Relaxed point defects in Ga2AlAsTe3 (Cc)

Each is one defect in a periodic cell, named by the atoms that it adds and removes. Nearby atoms may have rearranged, and its site needn't be the most stable one. Unless it was free, the lattice is the bulk crystal's, which may come from another functional.

One Te vacancy (Al8As8Ga16Te23, charge +2), relaxed in r2SCAN:
55
Lattice="0.002 0 11.6489 8.3252 -8.4131 -5.8209 8.3252 8.4131 -5.8209" pbc="T T T"
Te 14.7 -1.044 -10.177
Te 12.572 1.007 -7.278
Te 12.459 -3.059 -7.157
Al 12.565 3.186 -5.931
Ga 8.408 -1.167 -5.795
Te 14.41 -0.986 -4.467
As 10.322 -5.163 -4.428
Te 10.518 -0.989 -4.379
Te 10.395 2.957 -4.372
Te 6.242 -5.428 -4.27
Ga 6.179 -3.154 -2.954
Al 10.425 -3.13 -2.991
Al 6.207 5.191 -3.016
Ga 6.323 1.172 -2.926
Ga 14.667 1.147 -2.844
Ga 10.225 4.759 -2.566
Te 8.089 -7.409 -1.551
As 4.121 -3.231 -1.566
Te 3.975 1.012 -1.567
As 12.425 -3.114 -1.467
Te 12.326 0.98 -1.543
Te 8.402 1.043 -1.447
As 8.172 5.259 -1.423
Te 8.295 -3.03 -1.349
Ga 4.635 -1.214 -0.35
Al 8.289 3.183 -0.034
Ga 8.213 -5.277 0.059
Ga 12.56 -1.168 0.07
Ga 12.37 3.048 0.083
Ga 4.104 3.111 0.08
Ga 8.424 7.262 0.073
As 6.183 -5.286 1.45
Te 10.218 -0.988 1.367
As 10.317 3.134 1.447
Te 10.395 -5.354 1.571
Te 6.132 -0.955 1.606
Te 6.23 3.062 1.651
Al 6.238 -3.254 2.822
Al 10.393 5.2 2.795
Ga 10.457 1.168 2.95
Ga 10.281 -3.102 2.959
Ga 6.164 5.354 2.995
Ga 2.059 1.689 3.231
As 8.233 -3.135 4.343
Te 8.129 0.98 4.259
Te 8.462 -7.39 4.392
Te 4.182 1.057 4.395
Te 4.119 -3.076 4.492
Te 8.36 5.414 4.519
Al 8.303 -5.196 5.704
Ga 8.169 3.117 5.803
Al 4.17 3.271 5.755
Te 6.079 -1.006 7.15
As 6.173 3.153 7.245
Te 2.218 -1.032 7.279

One Te vacancy (Al8As8Ga16Te23, charge -2), loosely relaxed in r2SCAN:
55
Lattice="0.002 0 11.6489 8.3252 -8.4131 -5.8209 8.3252 8.4131 -5.8209" pbc="T T T"
Te 14.726 -1.05 -10.238
Te 12.626 1.035 -7.325
Te 12.527 -2.961 -7.214
Al 12.504 3.27 -6.032
Ga 8.359 -1.17 -5.797
As 10.377 -5.172 -4.451
Te 14.485 -0.995 -4.487
Te 10.498 -1.023 -4.392
Te 10.442 2.958 -4.304
Te 6.298 -5.374 -4.239
Ga 10.414 5.333 -3.09
Al 10.408 -3.184 -3.009
Al 6.316 5.2 -3.025
Ga 14.695 1.185 -2.919
Ga 6.008 -3.116 -2.837
Ga 6.208 1.184 -2.829
Te 8.301 -7.454 -1.616
Te 12.36 0.957 -1.574
As 8.369 5.258 -1.588
As 12.443 -3.139 -1.508
Te 3.995 1.003 -1.462
Te 8.383 1.036 -1.459
Te 8.286 -3.058 -1.363
As 4.036 -3.021 -1.416
Al 8.379 3.237 -0.152
Ga 4.075 3.152 -0.075
Ga 8.264 -5.338 -0.008
Ga 12.59 -1.192 0.007
Ga 8.494 7.201 -0.045
Ga 12.435 3.004 0.087
Te 10.232 -1.011 1.331
As 6.197 -5.274 1.375
As 10.352 3.084 1.404
Te 5.752 -1.093 1.479
Te 6.268 3.108 1.5
Te 10.424 -5.361 1.566
Ga 3.139 -1.02 1.82
Ga 2.283 1.156 2.697
Al 6.216 -3.243 2.821
Al 10.518 5.102 2.819
Ga 10.332 -3.106 2.948
Ga 10.488 1.14 2.94
Ga 6.204 5.313 2.95
Te 8.143 0.973 4.23
As 8.26 -3.122 4.303
Te 8.458 -7.348 4.38
Te 4.274 1.132 4.404
Te 4.177 -3.204 4.515
Te 8.389 5.326 4.479
Al 8.362 -5.149 5.717
Al 4.202 3.266 5.76
Ga 8.241 3.07 5.86
Te 6.061 -0.983 7.188
Te 2.198 -1.091 7.303
As 6.204 3.147 7.265

One As vacancy (Al8As7Ga16Te24, charge -3), relaxed in r2SCAN:
55
Lattice="0.002 0 11.6489 8.3252 -8.4131 -5.8209 8.3252 8.4131 -5.8209" pbc="T T T"
Te 14.733 -0.978 -10.181
Te 12.496 -3.004 -7.228
Te 12.524 1.062 -7.182
Al 12.496 3.279 -5.891
Ga 8.445 -1.26 -5.776
Ga 8.25 3.127 -5.741
Te 14.405 -1.029 -4.371
Te 10.436 -1.805 -4.269
As 6.224 3.203 -4.341
Te 10.425 3.164 -4.206
Al 9.982 -4.513 -4.028
Al 6.274 5.266 -2.988
Ga 10.278 5.483 -2.883
Ga 6.163 -3.095 -2.841
Ga 6.276 1.231 -2.825
Ga 14.63 1.182 -2.844
Te 8.527 -3.412 -1.709
Te 12.297 0.965 -1.556
As 4.106 -3.091 -1.452
As 12.402 -3.141 -1.509
Te 8.434 1.068 -1.455
Te 3.999 1.16 -1.456
Te 8.169 -7.486 -1.442
As 8.267 5.299 -1.445
Al 8.33 3.241 -0.071
Ga 8.166 -5.323 0.041
Ga 12.64 -1.252 0.024
Ga 4.186 -1.054 0.012
Ga 12.31 3.12 -0.007
Ga 8.374 7.234 0.109
Ga 3.806 3.307 0.374
Te 6.399 -1.096 1.301
Te 10.276 -0.98 1.339
As 10.321 3.168 1.437
As 6.145 -5.267 1.457
Te 10.408 -5.314 1.543
Te 1.98 -0.743 1.47
Te 6.298 3.098 1.596
Al 6.215 -3.184 2.759
Ga 10.476 1.175 2.936
Al 10.453 5.191 2.852
Ga 10.296 -3.09 2.953
Ga 2.193 1.685 3.044
Ga 6.178 5.279 3.093
As 8.181 -3.115 4.247
Te 8.199 0.985 4.343
Te 8.417 -7.266 4.398
Te 4.136 -3.004 4.455
Te 4.277 1.063 4.491
Te 8.41 5.39 4.549
Al 4.259 3.302 5.749
Al 8.291 -5.066 5.785
Te 6.104 -0.953 7.23
Te 6.094 -5.313 7.329
Te 2.179 -1.038 7.341

One As vacancy (Al8As7Ga16Te24, charge +1), relaxed in r2SCAN:
55
Lattice="0.002 0 11.6489 8.3252 -8.4131 -5.8209 8.3252 8.4131 -5.8209" pbc="T T T"
Te 14.646 -1.059 -10.234
Te 12.614 1.09 -7.274
Te 12.458 -3.003 -7.151
Al 12.5 3.282 -5.937
Ga 8.329 -1.125 -5.736
Ga 8.227 3.11 -5.743
Te 10.468 -1.145 -4.365
Te 14.345 -1.032 -4.426
Te 6.19 -5.366 -4.26
Te 10.423 3.008 -4.259
Al 10.751 -3.525 -3.379
Ga 14.582 1.187 -2.95
Al 6.212 5.209 -2.988
Ga 6.195 -3.061 -2.874
Ga 6.2 1.256 -2.753
Ga 10.276 5.212 -2.839
Te 8.571 -3.267 -1.648
Te 12.282 0.989 -1.589
Te 8.114 -7.489 -1.505
As 12.477 -3.176 -1.533
As 4.14 -3.075 -1.484
Te 8.397 1.04 -1.468
As 8.227 5.238 -1.476
Te 3.892 1.237 -1.294
Al 8.326 3.203 -0.091
Ga 8.246 -5.29 0.018
Ga 12.534 -1.19 -0.017
Ga 4.242 -1.066 0.014
Ga 12.329 3.079 0.018
Ga 8.322 7.145 0.093
Ga 3.79 3.413 0.518
Te 6.423 -1.055 1.332
Te 10.227 -0.993 1.329
As 6.181 -5.232 1.388
Te 1.925 -1.034 1.435
As 10.326 3.153 1.44
Te 10.407 -5.388 1.568
Te 6.282 3.132 1.589
Al 6.23 -3.172 2.751
Al 10.473 5.203 2.821
Ga 10.348 -3.098 2.937
Ga 10.509 1.161 2.926
Ga 6.27 5.314 3.039
Ga 2.196 0.532 3.501
Te 4.45 1.163 4.245
Te 8.393 -7.348 4.332
As 8.234 -3.029 4.279
Te 8.194 1.016 4.297
Te 4.153 -3.057 4.466
Te 8.433 5.385 4.548
Al 7.787 -5.132 5.345
Al 4.189 3.27 5.773
Te 6 -0.923 7.239
Te 2.127 -1.006 7.299
As 6.17 3.162 7.29

One As vacancy (Al8As7Ga16Te24, charge -1), relaxed in r2SCAN:
55
Lattice="0.002 0 11.6489 8.3252 -8.4131 -5.8209 8.3252 8.4131 -5.8209" pbc="T T T"
Te 12.58 1.093 -7.253
Te 12.498 -2.975 -7.22
Al 12.486 3.285 -5.91
Ga 8.378 -1.197 -5.7
Ga 8.247 3.118 -5.731
Te 14.377 -1.064 -4.424
Te 6.212 -5.33 -4.268
Te 10.443 -1.63 -4.29
As 6.216 3.168 -4.334
Te 10.427 3.184 -4.218
Al 10.605 -4.147 -3.271
Al 6.246 5.248 -3.016
Ga 14.569 1.139 -2.928
Ga 10.29 5.498 -2.886
Ga 6.193 -3.042 -2.793
Ga 6.256 1.236 -2.775
As 12.428 -3.33 -1.575
Te 12.265 0.946 -1.604
Te 8.137 -7.471 -1.462
Te 8.496 -3.294 -1.515
Te 8.45 1.048 -1.479
As 8.261 5.306 -1.489
As 4.11 -3.073 -1.449
Te 3.977 1.214 -1.385
Ga 12.483 -1.301 -0.083
Al 8.387 3.24 -0.126
Ga 4.173 -1.029 0.028
Ga 12.347 3.066 -0.009
Ga 8.165 -5.34 0.069
Ga 8.373 7.221 0.076
Ga 3.856 3.389 0.458
Te 6.38 -1.07 1.329
Te 14.619 -1.063 1.317
Te 10.208 -1.004 1.319
As 10.359 3.149 1.429
As 6.134 -5.261 1.455
Te 1.954 -0.71 1.476
Te 10.41 -5.368 1.553
Te 6.373 3.053 1.564
Al 6.197 -3.171 2.763
Al 10.469 5.187 2.834
Ga 10.358 -3.113 2.915
Ga 10.487 1.154 2.93
Ga 6.235 5.233 3.009
Ga 2.164 1.672 3.118
As 8.228 -3.03 4.239
Te 8.396 -7.34 4.342
Te 8.207 0.981 4.349
Te 4.302 0.974 4.449
Te 4.148 -3.027 4.492
Te 8.407 5.366 4.527
Al 7.81 -5.113 5.342
Al 4.263 3.155 5.771
Te 2.153 -1.026 7.338
Te 6.043 -0.947 7.259

One As vacancy (Al8As7Ga16Te24, charge -2, atomic moments summing to 0.6 μB), relaxed in r2SCAN:
55
Lattice="0.002 0 11.6489 8.3252 -8.4131 -5.8209 8.3252 8.4131 -5.8209" pbc="T T T"
Te 14.694 -0.974 -10.144
Te 12.49 -3.001 -7.205
Te 12.52 1.035 -7.162
Al 12.5 3.274 -5.892
Ga 8.43 -1.254 -5.786
Ga 8.257 3.128 -5.745
Te 14.405 -1.018 -4.383
Te 10.445 -1.792 -4.293
As 6.227 3.192 -4.343
Te 10.424 3.159 -4.204
Al 9.997 -4.508 -4.054
Al 6.278 5.242 -2.978
Ga 14.627 1.196 -2.866
Ga 10.281 5.471 -2.872
Ga 6.178 -3.103 -2.845
Ga 6.285 1.231 -2.816
Te 8.57 -3.381 -1.736
Te 12.293 0.97 -1.564
Te 8.161 -7.457 -1.476
As 12.399 -3.154 -1.507
As 4.121 -3.094 -1.453
Te 3.984 1.166 -1.456
Te 8.439 1.059 -1.443
As 8.267 5.291 -1.437
Al 8.331 3.232 -0.058
Ga 8.19 -5.302 0.024
Ga 12.63 -1.253 0.011
Ga 4.188 -1.056 0.008
Ga 12.31 3.122 -0.01
Ga 8.38 7.245 0.088
Ga 3.854 3.281 0.371
Te 6.392 -1.064 1.313
Te 10.276 -0.98 1.333
As 6.165 -5.246 1.436
Te 1.96 -0.765 1.448
As 10.325 3.178 1.444
Te 10.393 -5.323 1.569
Te 6.297 3.082 1.629
Al 6.216 -3.168 2.752
Ga 10.488 1.174 2.929
Al 10.464 5.206 2.852
Ga 10.292 -3.083 2.96
Ga 2.19 1.622 3.011
Ga 6.18 5.287 3.098
As 8.177 -3.116 4.247
Te 8.205 0.987 4.339
Te 8.383 -7.292 4.432
Te 4.14 -2.998 4.459
Te 4.245 1.055 4.498
Te 8.411 5.401 4.555
Al 8.272 -5.065 5.784
Al 4.249 3.3 5.77
Te 6.103 -0.949 7.237
Te 6.087 -5.328 7.343
Te 2.167 -1.009 7.346

One Ga vacancy (Al8As8Ga15Te24, charge -3), relaxed in r2SCAN:
55
Lattice="0.002 0 11.6489 8.3252 -8.4131 -5.8209 8.3252 8.4131 -5.8209" pbc="T T T"
Te 14.65 -1.072 -10.216
Te 12.526 0.995 -7.231
Te 12.482 -3.33 -7.14
Al 12.504 3.208 -5.924
Al 8.417 -5.161 -5.834
Ga 8.375 -1.182 -5.804
As 10.463 -5.258 -4.495
Te 14.398 -1.004 -4.432
Te 6.242 -5.352 -4.263
Te 10.461 -1.07 -4.335
Te 10.404 3.075 -4.27
Al 10.378 -3.322 -3.052
Al 6.165 5.203 -2.951
Ga 6.131 -3.098 -2.878
Ga 14.66 1.159 -2.874
Ga 10.281 5.349 -2.883
Ga 6.226 1.182 -2.79
Te 8.132 -7.433 -1.531
As 4.102 -3.164 -1.475
As 12.42 -3.168 -1.516
Te 12.33 0.994 -1.54
Te 8.448 1.109 -1.48
As 8.25 5.263 -1.483
Te 4.046 1.083 -1.416
Te 8.301 -3.058 -1.343
Ga 4.247 -1.106 -0.064
Ga 8.219 -5.317 0.043
Ga 12.537 -1.215 0.015
Al 8.294 3.237 -0.027
Ga 8.385 7.22 0.038
Ga 12.385 3.098 0.061
As 6.17 -5.278 1.436
Te 1.948 -0.958 1.367
Te 10.225 -0.98 1.354
Te 6.178 3.128 1.431
As 10.344 3.163 1.438
Te 6.314 -1.065 1.482
Te 10.388 -5.314 1.561
Al 6.282 -3.233 2.825
Al 10.426 5.19 2.845
Ga 10.454 1.184 2.932
Ga 2.109 1.307 2.89
Ga 6.18 5.211 2.917
Ga 10.409 -3.058 3.023
As 8.281 -3.155 4.34
Te 8.122 1.006 4.26
Te 8.436 -7.319 4.378
Te 4.194 1.054 4.392
Te 4.156 -3.078 4.463
Te 8.337 5.372 4.502
Al 4.179 3.231 5.742
Ga 8.192 3.107 5.872
Te 6.076 -0.972 7.2
Te 2.152 -1.031 7.327
As 6.172 3.147 7.281

One Ga vacancy (Al8As8Ga15Te24, charge -2, atomic moments summing to 0.6 μB), relaxed in r2SCAN:
55
Lattice="0.002 0 11.6489 8.3252 -8.4131 -5.8209 8.3252 8.4131 -5.8209" pbc="T T T"
Te 14.648 -1.058 -10.193
Te 12.514 0.97 -7.214
Te 12.481 -3.316 -7.133
Al 12.504 3.2 -5.917
Al 8.415 -5.165 -5.831
Ga 8.377 -1.181 -5.823
As 10.475 -5.238 -4.509
Te 14.395 -1.005 -4.436
Te 10.443 -1.035 -4.311
Te 10.394 3.064 -4.257
Te 6.24 -5.369 -4.247
Al 10.392 -3.311 -3.048
Ga 6.129 -3.108 -2.875
Ga 14.666 1.164 -2.893
Al 6.176 5.197 -2.944
Ga 10.292 5.343 -2.88
Ga 6.211 1.179 -2.834
Te 8.139 -7.426 -1.545
As 4.099 -3.168 -1.472
As 12.429 -3.172 -1.515
Te 12.335 1 -1.54
Te 8.406 1.068 -1.462
As 8.259 5.254 -1.482
Te 4.064 1.109 -1.387
Te 8.299 -3.051 -1.345
Ga 4.244 -1.109 -0.067
Ga 8.229 -5.315 0.036
Ga 12.548 -1.215 0.008
Al 8.302 3.231 -0.022
Ga 8.382 7.224 0.023
Ga 12.399 3.108 0.058
As 6.179 -5.267 1.43
Te 1.941 -0.963 1.364
Te 10.235 -0.984 1.354
Te 6.169 3.111 1.434
As 10.356 3.17 1.433
Te 6.307 -1.031 1.489
Te 10.386 -5.335 1.571
Al 6.289 -3.223 2.822
Al 10.428 5.198 2.845
Ga 10.455 1.186 2.923
Ga 2.116 1.31 2.862
Ga 6.184 5.204 2.912
Ga 10.408 -3.07 3.02
Te 8.116 1.012 4.249
As 8.283 -3.163 4.339
Te 8.415 -7.357 4.415
Te 4.18 1.027 4.397
Te 4.161 -3.063 4.465
Te 8.331 5.383 4.501
Al 4.178 3.225 5.741
Ga 8.198 3.111 5.863
Te 6.074 -0.988 7.189
As 6.176 3.157 7.268
Te 2.127 -0.998 7.35

One Al vacancy (Al7As8Ga16Te24, charge -3), relaxed in r2SCAN:
55
Lattice="0.002 0 11.6489 8.3252 -8.4131 -5.8209 8.3252 8.4131 -5.8209" pbc="T T T"
Te 14.657 -1.026 -10.17
Te 12.586 1.084 -7.311
Te 12.449 -3.11 -7.186
Al 12.499 3.244 -5.925
Te 14.341 -1.007 -4.509
As 10.233 -5.295 -4.449
Te 10.425 -1.097 -4.349
Te 10.383 3.083 -4.282
Al 10.441 -3.321 -3.043
Al 6.227 5.204 -2.995
Ga 6.085 -3.212 -2.917
Ga 14.688 1.136 -2.853
Ga 6.296 1.169 -2.89
Ga 10.317 5.345 -2.878
Te 8.214 -7.4 -1.56
As 4.065 -3.124 -1.473
As 12.422 -3.136 -1.47
Te 4 1.028 -1.507
Te 12.294 1.002 -1.533
As 8.252 5.285 -1.494
Te 8.31 -3.103 -1.391
Te 8.404 1.075 -1.44
Al 8.355 3.253 -0.086
Ga 4.219 -1.169 0.046
Ga 12.55 -1.156 0.03
Ga 8.356 7.26 0.026
Ga 8.19 -5.311 0.056
Ga 12.433 3.08 0.133
Ga 4.004 3.112 0.164
As 6.138 -5.29 1.434
Te 10.245 -0.991 1.371
Te 1.918 -0.926 1.394
Te 6.316 -1.104 1.502
As 10.33 3.17 1.451
Te 10.399 -5.338 1.554
Te 6.285 3.075 1.575
Al 10.398 5.216 2.838
Al 6.348 -3.289 2.893
Ga 10.451 1.184 2.941
Ga 2.258 1.305 2.942
Ga 6.134 5.337 2.948
Ga 10.167 -3.106 3.02
Te 8.171 0.994 4.299
Te 8.325 -7.147 4.431
As 8.259 -3.483 4.489
Te 4.151 -3.116 4.454
Te 4.294 1.012 4.467
Te 8.304 5.464 4.491
Ga 8.376 -1.361 5.742
Al 4.181 3.236 5.745
Ga 8.21 3.145 5.82
Te 6.379 -5.223 7.157
Te 6.105 -1 7.228
Te 2.156 -1.048 7.262
As 6.185 3.166 7.26

One Al vacancy (Al7As8Ga16Te24, charge -2, atomic moments summing to 0.6 μB), relaxed in r2SCAN:
55
Lattice="0.002 0 11.6489 8.3252 -8.4131 -5.8209 8.3252 8.4131 -5.8209" pbc="T T T"
Te 14.655 -1.032 -10.174
Te 12.579 1.063 -7.296
Te 12.45 -3.097 -7.186
Al 12.505 3.239 -5.934
As 10.233 -5.295 -4.454
Te 14.347 -1.015 -4.499
Te 10.436 -1.079 -4.344
Te 10.395 3.076 -4.28
Al 10.447 -3.316 -3.055
Ga 6.138 -3.218 -2.967
Al 6.237 5.201 -2.987
Ga 14.635 1.142 -2.915
Ga 6.301 1.162 -2.894
Ga 10.321 5.339 -2.883
Te 8.213 -7.398 -1.564
Te 12.299 0.995 -1.554
As 4.11 -3.143 -1.508
As 12.417 -3.15 -1.465
Te 4.008 1.03 -1.498
As 8.264 5.281 -1.491
Te 8.314 -3.096 -1.408
Te 8.408 1.065 -1.443
Al 8.34 3.245 -0.086
Ga 8.194 -5.301 0.044
Ga 4.251 -1.182 0.026
Ga 12.548 -1.169 0.027
Ga 8.36 7.262 0.013
Ga 12.408 3.08 0.102
Ga 4.006 3.121 0.162
As 6.147 -5.256 1.431
Te 10.247 -0.98 1.362
Te 1.951 -0.938 1.388
As 10.324 3.17 1.436
Te 6.336 -1.084 1.49
Te 10.382 -5.312 1.573
Te 6.274 3.067 1.583
Al 10.414 5.205 2.84
Al 6.351 -3.245 2.9
Ga 10.455 1.19 2.938
Ga 2.269 1.303 2.936
Ga 10.169 -3.075 3.029
Ga 6.138 5.321 2.966
Te 8.165 1.003 4.286
Te 8.289 -7.176 4.45
As 8.258 -3.403 4.491
Te 4.146 -3.099 4.472
Te 4.284 0.998 4.483
Te 8.317 5.418 4.498
Ga 8.392 -1.31 5.753
Ga 8.21 3.123 5.842
Al 4.179 3.221 5.755
Te 6.316 -5.364 7.207
Te 6.102 -1.006 7.201
As 6.181 3.161 7.27
Te 2.064 -0.967 7.387

One interstitial Te atom (Al8As8Ga16Te25, charge -2), loosely relaxed in r2SCAN:
57
Lattice="0.002 0 11.6489 8.3252 -8.4131 -5.8209 8.3252 8.4131 -5.8209" pbc="T T T"
Te 14.742 -0.947 -10.229
Te 12.511 -2.956 -7.361
Te 12.595 1.071 -7.265
Ga 11.259 -5.273 -6.675
Al 12.517 3.242 -5.901
Ga 8.458 -1.244 -5.753
Ga 8.267 3.104 -5.765
Te 6.379 -5.285 -4.383
Te 10.58 -1.22 -4.357
Te 14.314 -1.08 -4.375
Te 10.436 3.078 -4.223
As 9.429 -5.355 -3.794
Al 6.283 5.271 -3.083
Al 10.425 -3.33 -2.889
Ga 6.372 1.193 -2.9
Ga 14.573 1.181 -2.898
Ga 10.313 5.375 -2.892
Ga 6.216 -3.149 -2.826
Te 4.043 0.839 -1.782
As 4.144 -3.142 -1.458
Te 8.47 1.084 -1.468
Te 12.304 1.051 -1.523
As 8.256 5.313 -1.523
Te 8.075 -7.515 -1.354
As 12.454 -3.147 -1.378
Te 8.276 -2.94 -1.163
Al 8.485 3.295 -0.153
Ga 4.273 -1.111 0
Ga 8.189 -5.283 0.07
Ga 12.599 -1.12 0.052
Ga 12.464 3.147 0.129
Ga 8.296 7.16 0.152
Te 10.234 -0.831 1.271
Te 1.961 -0.893 1.386
As 10.399 3.204 1.441
As 6.154 -5.222 1.467
Te 10.372 -5.254 1.596
Te 6.281 -0.924 1.557
Te 3.843 3.032 1.604
Te 6.768 3.114 1.776
Al 6.227 -3.151 2.83
Ga 10.303 -2.916 2.848
Al 10.447 5.194 2.895
Ga 10.487 1.236 2.95
Ga 6.251 5.312 3.113
Ga 2.127 1.105 3.169
Te 8.346 -7.472 4.303
As 8.273 -3.095 4.256
Te 8.21 0.951 4.355
Te 4.133 -3.023 4.482
Te 8.441 5.425 4.641
Te 4.186 0.927 4.726
Al 8.743 -5.2 5.46
Al 4.199 3.23 5.832
Te 6.177 -1.023 7.223
Te 2.117 -1.094 7.312
As 6.238 3.175 7.272

One interstitial Te atom (Al8As8Ga16Te25, charge -1, atomic moments summing to 0.6 μB), loosely relaxed in r2SCAN:
57
Lattice="0.002 0 11.6489 8.3252 -8.4131 -5.8209 8.3252 8.4131 -5.8209" pbc="T T T"
Te 14.716 -0.954 -10.192
Te 12.44 -3.02 -7.386
Te 12.586 1.077 -7.251
Al 12.511 3.252 -5.893
Ga 8.275 3.099 -5.756
Ga 8.455 -1.224 -5.729
Te 6.342 -5.244 -4.381
Te 14.335 -1.07 -4.364
Te 10.581 -1.18 -4.339
Te 10.439 3.072 -4.216
As 9.498 -5.352 -3.809
Al 6.271 5.245 -3.079
Al 10.445 -3.293 -2.893
Ga 6.391 1.199 -2.91
Ga 14.614 1.19 -2.903
Ga 10.309 5.357 -2.876
Ga 6.178 -3.113 -2.841
Te 4.023 0.788 -1.84
Te 8.486 1.066 -1.473
Te 12.339 1.056 -1.521
As 8.243 5.297 -1.518
Te 8.019 -7.517 -1.352
As 4.131 -3.117 -1.444
As 12.472 -3.135 -1.382
Te 8.274 -2.968 -1.216
Ga 3.052 3.042 -0.827
Al 8.489 3.275 -0.154
Ga 4.267 -1.106 0.037
Ga 8.168 -5.283 0.06
Ga 12.594 -1.114 0.052
Ga 12.444 3.156 0.122
Ga 8.3 7.148 0.139
Te 10.217 -0.815 1.247
Te 1.933 -0.911 1.395
As 10.394 3.201 1.448
As 6.155 -5.22 1.474
Te 10.361 -5.251 1.568
Te 6.304 -0.923 1.565
Te 3.926 3.002 1.587
Te 6.81 3.099 1.817
Al 6.229 -3.153 2.847
Ga 10.257 -2.905 2.8
Al 10.454 5.207 2.885
Ga 10.486 1.233 2.955
Ga 6.282 5.318 3.123
Ga 2.038 1.061 3.19
As 8.285 -3.084 4.28
Te 8.385 -7.453 4.368
Te 8.212 0.951 4.361
Te 4.131 -3.016 4.493
Te 4.189 0.985 4.616
Te 8.453 5.415 4.642
Al 8.722 -5.185 5.506
Al 4.189 3.243 5.821
Te 6.145 -0.996 7.202
Te 2.115 -1.069 7.303
As 6.227 3.166 7.257

One interstitial As atom (Al8As9Ga16Te24, charge +1), loosely relaxed in r2SCAN:
57
Lattice="0.002 0 11.6489 8.3252 -8.4131 -5.8209 8.3252 8.4131 -5.8209" pbc="T T T"
Te 14.661 -1.118 -10.173
Te 12.567 0.989 -7.281
Te 12.492 -3.061 -7.163
Al 12.512 3.149 -5.893
Ga 8.412 -1.196 -5.774
Te 14.437 -1.008 -4.533
As 10.318 -5.218 -4.429
Te 10.547 -1.075 -4.384
Te 10.369 2.94 -4.3
Te 6.227 -5.378 -4.237
Al 10.407 -3.218 -2.978
Al 6.24 5.124 -2.995
Ga 14.62 1.095 -2.9
Ga 10.216 5.194 -2.944
Ga 6.141 -3.146 -2.836
Ga 6.293 1.11 -2.845
Te 8.041 -7.369 -1.662
As 12.422 -3.21 -1.48
Te 12.301 0.888 -1.54
Te 3.984 0.993 -1.513
As 8.24 5.184 -1.477
As 4.122 -3.206 -1.43
Te 8.42 0.999 -1.447
Te 8.316 -3.045 -1.324
Ga 8.667 7.29 -0.207
Al 8.311 3.159 -0.065
Ga 8.223 -5.332 -0.002
Ga 4.206 -1.206 0.036
Ga 4.06 3.111 0.045
Ga 12.553 -1.254 0.055
Ga 12.377 2.947 0.091
Te 1.872 -1.056 1.334
As 6.208 -5.33 1.415
Te 10.227 -1.014 1.364
As 10.323 3.141 1.444
Te 6.291 -1.026 1.49
Te 10.364 -5.389 1.602
Te 6.204 3.026 1.61
Al 6.359 -3.259 2.724
Ga 1.974 1.187 2.798
Al 10.435 5.108 2.944
Ga 6.139 5.337 2.918
Ga 10.32 -3.106 2.98
Ga 10.455 1.152 2.961
Te 4.176 -3.407 4.247
As 8.263 -3.145 4.333
Te 8.112 0.928 4.26
Te 4.085 0.997 4.363
Te 8.301 -7.392 4.521
Te 8.281 5.259 4.515
As 2.946 -1.097 5.638
Al 8.3 -5.151 5.742
Al 4.143 3.229 5.825
Ga 8.184 3.003 5.867
Te 6.099 -1.05 7.207
As 6.158 3.064 7.281
Te 1.712 -0.832 7.979

One interstitial As atom (Al8As9Ga16Te24, charge +3), loosely relaxed in r2SCAN:
57
Lattice="0.002 0 11.6489 8.3252 -8.4131 -5.8209 8.3252 8.4131 -5.8209" pbc="T T T"
Te 14.709 -1.055 -10.208
Te 12.619 1.012 -7.274
Te 12.508 -3.021 -7.173
Al 12.508 3.166 -5.89
Ga 8.279 3.102 -5.78
Te 14.38 -0.946 -4.486
As 10.365 -5.238 -4.371
Te 10.457 -0.983 -4.356
Te 6.24 -5.389 -4.271
Te 10.423 3.019 -4.236
Al 10.418 -3.179 -3.008
Al 6.268 5.192 -3.027
Ga 14.692 1.202 -2.862
Ga 10.337 5.279 -2.877
Ga 6.117 -3.205 -2.832
Ga 6.433 1.23 -2.771
Te 8.114 -7.366 -1.617
Te 12.36 1.003 -1.571
As 12.46 -3.052 -1.544
Te 4.084 0.988 -1.497
As 8.275 5.198 -1.509
As 4.12 -3.17 -1.425
Te 8.302 -3.007 -1.355
Te 8.542 1.053 -1.398
Ga 8.223 7.238 -0.178
Ga 8.158 -5.268 -0.001
Ga 12.589 -1.134 0.04
Ga 12.413 3.101 0.013
Ga 4.061 3.167 0.041
Al 8.363 3.207 -0.031
Ga 4.253 -1.206 0.086
Te 1.906 -1.02 1.343
Te 10.261 -0.996 1.346
Te 10.436 -5.308 1.418
As 10.39 3.139 1.423
As 6.177 -5.25 1.45
Te 6.345 -0.996 1.507
Te 6.219 3.054 1.592
Al 6.263 -3.194 2.825
Ga 2.065 1.15 2.874
Ga 10.53 1.164 2.933
Al 10.481 5.059 2.919
Ga 6.179 5.348 2.907
Ga 10.344 -3.078 2.979
Te 8.177 1.04 4.223
As 8.276 -3.166 4.323
Te 8.481 -7.304 4.389
Te 4.269 1.035 4.364
Te 4.16 -3.029 4.503
Te 8.335 5.378 4.482
Ga 8.492 -1.145 5.702
Al 4.267 3.379 5.673
Al 8.355 -5.16 5.772
As 3.797 0.521 6.993
As 6.215 3.134 7.242
Te 6.19 -0.977 7.31
Te 1.745 -0.984 7.532
